Relaxed surfaces of AsS2Na7 (Cmcm)

Miller indices refer to the conventional cell with roughly a = 6.5 Å, b = 19.4 Å, c = 6.5 Å. A slab's termination, or an adsorbate's site, needn't be the most stable one. Unless it was free, the lattice is the bulk crystal's, which may come from another functional.

A (131) slab (6 As, 42 Na and 12 S atoms), relaxed in r2SCAN+rVV10:
60
Lattice="9.2735 0 0 -2.2564 11.9413 0 0 0 26.1125" pbc="T T F"
Na 5.919 0.693 7.582
Na 8.465 2.222 7.994
Na -1.079 9.976 7.999
Na 5.827 5.976 8.194
Na 3.335 2.227 8.317
Na 3.58 9.719 8.295
Na 1.167 6.019 8.393
S 1.316 11.284 8.937
As 5.909 3.23 9.06
S 3.506 7.2 9.147
As 5.885 11.355 9.106
S -1.08 7.476 9.282
S 1.148 3.45 9.374
Na 1.389 0.724 9.998
Na 8.079 4.856 10.11
Na 5.732 8.514 10.063
Na 1.345 8.602 10.146
Na 3.563 4.674 10.2
Na 5.649 0.595 10.339
Na 8.237 2.028 10.968
Na -1.202 9.913 11.167
Na 3.504 7.292 11.966
Na 1.342 11.333 11.953
Na 5.667 3.369 12.1
Na -1.081 7.119 12.132
Na 1.326 3.397 12.156
Na 5.658 11.207 12.151
S 8.093 4.463 12.941
S 5.871 8.518 12.947
As 1.135 0.569 12.967
As 1.204 8.672 13.145
S 5.741 0.723 13.166
S 3.519 4.777 13.171
Na 3.42 2.122 13.98
Na 1.013 5.844 13.957
Na 5.946 5.871 14.013
Na 3.698 9.975 13.962
Na 8.109 1.949 14.146
Na -1.26 9.849 14.16
Na 1.284 11.269 14.945
Na 3.375 7.213 15.144
Na 5.964 8.646 15.774
Na 8.05 4.566 15.913
Na 0.994 0.639 15.967
Na 5.881 0.726 16.049
Na 3.534 4.385 16.002
Na 0.95 8.516 16.115
S 1.191 5.791 16.739
S 3.419 1.765 16.83
S 8.107 2.041 16.966
As 3.471 9.827 17.007
As 5.704 6.011 17.053
S -1.233 9.898 17.176
Na 1.172 3.222 17.72
Na -0.996 7.014 17.796
Na 5.776 11.463 17.818
Na 5.785 3.264 17.919
Na 3.147 7.019 18.119
Na 1.161 11.206 18.113
Na 5.693 8.548 18.531

A (111) slab (6 As, 42 Na and 12 S atoms), relaxed in r2SCAN+rVV10:
60
Lattice="9.2735 0 0 2.339 9.9799 0 0 0 27.9181" pbc="T T F"
Na 3.428 6.91 7.162
Na 8.15 6.911 7.315
Na 1.43 0.129 7.645
As 10.5 8.734 7.79
S 5.758 8.348 7.854
Na 7.946 9.872 7.983
Na 8.187 1.673 8.677
Na 5.603 3.627 9.029
Na 1.335 3.613 9.109
S 8.099 4.725 9.188
S 3.468 5.21 9.425
Na 10.242 6.538 9.691
Na 5.986 6.477 9.78
Na 3.574 8.184 9.868
Na 5.991 9.732 10.313
Na 10.282 9.585 10.59
As 1.166 1.239 10.738
S 5.818 1.449 10.698
Na 3.474 2.987 11.186
Na 8.11 2.932 11.37
Na 8.081 5.926 11.874
Na 3.455 5.937 12.133
S 10.36 7.446 12.471
As 5.799 7.659 12.481
Na 8.252 9.262 12.623
Na 3.286 9.112 12.851
Na 3.376 0.682 13.299
Na 0.98 2.441 13.503
Na 5.907 2.419 13.563
S 3.449 3.728 13.922
S 8.081 4.098 13.996
Na 1.276 5.385 14.415
Na 5.623 5.407 14.355
Na 8.154 7.144 14.62
Na 10.583 8.694 15.067
Na 5.617 8.544 15.295
As 5.731 0.167 15.438
S 1.17 0.38 15.447
Na 8.075 1.889 15.785
Na 3.449 1.9 16.044
Na 3.42 4.894 16.548
Na 8.056 4.839 16.733
S 5.712 6.377 17.22
As 10.364 6.587 17.18
Na 3.587 8.22 17.328
Na 7.878 8.074 17.605
Na 5.544 1.349 18.139
Na 10.295 9.622 18.05
Na 1.288 1.288 18.227
S 8.062 2.615 18.493
S 3.431 3.1 18.73
Na 10.195 4.213 18.809
Na 5.927 4.198 18.889
Na 3.343 6.152 19.241
Na 5.924 7.933 19.935
As 3.369 9.072 20.128
S 8.111 9.458 20.064
Na 10.1 7.697 20.273
Na 3.38 0.914 20.603
Na 8.102 0.915 20.756

A (010) slab (8 As, 56 Na and 16 S atoms), relaxed in r2SCAN+rVV10:
80
Lattice="6.5281 0 0 0 13.1731 0 0 0 34.2337" pbc="T T F"
Na 6.337 1.788 7.222
Na 3.488 8.374 7.222
Na 2.567 3.864 7.676
Na 5.624 5.761 7.73
Na 0.729 10.452 7.681
Na 4.201 12.354 7.744
As 1.756 6.56 8.395
As 1.538 13.147 8.4
S 4.96 3.373 8.825
S 4.862 9.961 8.828
Na 3.254 1.653 10.264
Na 0.039 8.236 10.262
Na 0.026 1.668 10.405
Na 3.265 8.253 10.405
Na 0.155 4.923 10.457
Na 3.355 4.987 10.456
Na 3.137 11.507 10.463
Na 6.466 11.573 10.46
S 4.855 0.031 11.917
S 4.964 6.619 11.916
S 1.68 3.305 12.112
S 1.61 9.892 12.114
Na 3.363 1.614 13.584
Na 6.44 1.607 13.598
Na 3.392 5.039 13.624
Na 6.475 5.034 13.624
Na 3.378 8.193 13.598
Na 6.455 8.201 13.584
Na 3.342 11.62 13.627
Na 6.426 11.625 13.626
S 1.636 0.038 15.253
S 1.652 6.625 15.253
Na 1.653 3.28 15.461
As 4.919 3.316 15.469
Na 1.635 9.865 15.466
As 4.898 9.902 15.471
Na 0.013 1.454 17.088
Na 3.294 1.453 17.08
Na 0.03 5.175 17.077
Na 3.277 5.173 17.069
Na 3.275 8.04 17.089
Na 6.523 8.038 17.081
Na 0.011 11.76 17.071
Na 3.259 11.761 17.079
As 1.655 3.312 18.688
Na 4.917 3.349 18.693
As 1.633 9.898 18.689
Na 4.899 9.934 18.697
S 4.916 0.003 18.906
S 4.9 6.589 18.905
Na 0.127 1.589 20.532
Na 3.21 1.594 20.532
Na 0.078 8.18 20.535
Na 3.161 8.175 20.535
Na 0.098 5.013 20.574
Na 3.175 5.021 20.56
Na 0.113 11.607 20.561
Na 3.19 11.6 20.575
S 4.943 3.322 22.045
S 4.873 9.909 22.046
S 1.698 0.01 22.241
S 1.589 6.595 22.242
Na 0.087 1.641 23.698
Na 3.416 1.707 23.696
Na 3.198 8.227 23.702
Na 6.398 8.29 23.701
Na 3.287 4.961 23.754
Na 6.527 11.546 23.753
Na 6.514 4.978 23.897
Na 3.298 11.561 23.894
S 1.691 3.253 25.331
S 1.592 9.84 25.333
As 5.015 0.066 25.758
As 4.797 6.654 25.764
Na 2.352 0.86 26.415
Na 0.929 7.453 26.428
Na 5.824 2.761 26.477
Na 3.986 9.35 26.482
Na 3.065 4.84 26.936
Na 0.215 11.426 26.936

A (130) slab (6 As, 42 Na and 12 S atoms), relaxed in r2SCAN+rVV10:
60
Lattice="6.5281 0 0 0 13.8504 0 0 0 26.6534" pbc="T T F"
Na 3.361 1.442 7.071
Na 6.431 1.442 7.071
Na 3.456 10.187 7.331
Na 6.336 10.187 7.331
As 4.896 12.763 7.322
S 4.896 7.936 7.435
Na 1.632 12.769 7.382
Na 3.365 5.761 7.56
Na 6.428 5.761 7.56
S 4.896 3.55 7.683
S 1.632 10.299 9.528
As 1.632 1.094 9.563
Na 4.896 1.185 9.569
Na 3.367 8.055 9.7
Na 6.425 8.055 9.7
Na 0.101 3.569 9.819
Na 3.163 3.569 9.819
S 1.632 5.873 9.843
Na 3.3 12.528 9.815
Na 6.492 12.528 9.815
Na 0.028 10.485 11.923
Na 3.236 10.485 11.923
S 4.896 3.257 12.069
Na 3.362 5.564 12.145
Na 6.43 5.564 12.145
Na 0.102 1.086 12.194
Na 3.162 1.086 12.194
As 4.896 8.059 12.247
S 4.896 12.71 12.219
Na 1.632 7.985 12.305
Na 4.896 10.319 14.349
S 1.632 5.594 14.435
As 1.632 10.246 14.407
Na 3.366 3.368 14.46
Na 6.426 3.368 14.46
Na 0.098 12.741 14.509
Na 3.166 12.741 14.509
S 1.632 1.197 14.584
Na 3.292 7.819 14.731
Na 6.5 7.819 14.731
Na 3.365 0.884 16.834
Na 6.427 0.884 16.834
Na 0.036 5.776 16.839
Na 3.228 5.776 16.839
S 4.896 12.431 16.811
Na 0.103 10.25 16.954
Na 3.161 10.25 16.954
Na 1.632 3.269 17.085
As 4.896 3.359 17.091
S 4.896 8.005 17.125
S 1.632 0.904 18.971
Na 0.101 12.543 19.094
Na 3.164 12.543 19.094
S 1.632 10.368 19.219
As 1.632 5.541 19.331
Na 4.896 5.535 19.272
Na 0.192 8.117 19.322
Na 3.072 8.117 19.322
Na 0.097 3.012 19.582
Na 3.167 3.012 19.582

A (131) slab (10 As, 70 Na and 20 S atoms), relaxed in r2SCAN+rVV10 with the first 40 atoms held:
100
Lattice="9.2735 0 0 -2.2564 11.9413 0 0 0 33.6505" pbc="T T F"
S 5.786 0.757 13.14
As 1.19 8.652 13.093
S 3.488 4.785 13.174
Na 3.455 2.114 13.937
Na 1.027 5.868 13.933
Na 3.657 10.002 13.879
Na 5.949 5.852 13.955
Na -1.277 9.83 14.118
Na 8.116 1.948 14.169
Na 3.488 7.261 14.948
Na 1.19 11.221 14.934
Na 8.092 4.592 15.713
Na 5.955 8.651 15.763
Na 0.986 0.688 15.926
Na 5.907 0.673 15.948
Na 3.479 4.427 15.945
Na 1.021 8.48 16.003
S 3.447 1.755 16.707
S 1.149 5.783 16.741
As 3.488 9.829 16.788
S 8.083 2.085 16.943
As 5.786 5.952 16.862
S -1.149 9.998 16.909
Na -1.021 7.301 17.648
Na 1.271 3.151 17.724
Na 5.623 3.167 17.702
Na 5.794 11.355 17.706
Na 3.319 7.13 17.887
Na 1.182 11.189 17.938
Na 8.083 4.56 18.717
Na 5.786 8.52 18.703
Na 3.414 1.892 19.482
Na 1.277 5.951 19.532
Na 8.075 1.726 19.714
Na -1.027 9.914 19.717
Na 3.325 9.929 19.695
Na 5.616 5.779 19.772
S 5.744 3.083 20.51
S 5.786 10.996 20.476
As -1.19 7.129 20.557
Na 5.915 0.699 7.553
Na 8.453 2.21 7.992
Na -1.088 9.982 7.964
Na 5.826 5.973 8.149
Na 3.328 2.214 8.286
Na 1.161 6.017 8.335
Na 3.576 9.726 8.266
S 1.308 11.284 8.919
As 5.897 3.231 9.035
S 3.5 7.198 9.087
As 5.88 11.355 9.085
S -1.089 7.47 9.223
S 1.148 3.452 9.332
Na 1.376 0.732 9.975
Na 5.729 8.513 10.021
Na 3.55 4.674 10.147
Na 8.085 4.85 10.055
Na 1.333 8.596 10.094
Na 5.655 0.599 10.312
Na 8.221 2.032 10.999
Na -1.186 9.911 11.13
Na 3.484 7.281 11.885
Na 1.349 11.34 11.929
Na 1.335 3.398 12.118
Na 5.655 3.387 12.061
Na -1.092 7.111 12.077
Na 5.673 11.201 12.126
As 1.14 0.579 12.943
S 8.11 4.452 12.88
S 5.842 8.501 12.9
As 1.117 3.261 20.707
S 3.432 7.28 20.751
S 1.164 11.329 20.77
Na 0.922 0.442 21.532
Na 3.6 4.58 21.524
Na 5.875 0.453 21.59
Na 1.092 8.67 21.574
Na 7.925 4.441 21.721
Na 5.79 8.5 21.766
Na 1.186 5.87 22.521
Na 3.309 1.808 22.652
Na 5.874 3.241 23.338
Na 5.723 11.108 23.504
Na -1.333 7.186 23.556
Na 3.545 7.268 23.629
Na 1.188 10.931 23.595
Na 0.881 3.108 23.676
S 1.108 0.387 24.319
S 1.089 8.311 24.427
As 5.633 0.609 24.616
As 3.394 4.426 24.566
S 5.774 8.583 24.564
S 7.965 4.497 24.732
Na -1.161 9.764 25.315
Na 8.202 1.626 25.364
Na 5.698 6.055 25.385
Na 3.447 9.808 25.501
Na 3.077 1.63 25.659
Na 1.088 5.799 25.686
Na 5.615 3.14 26.098
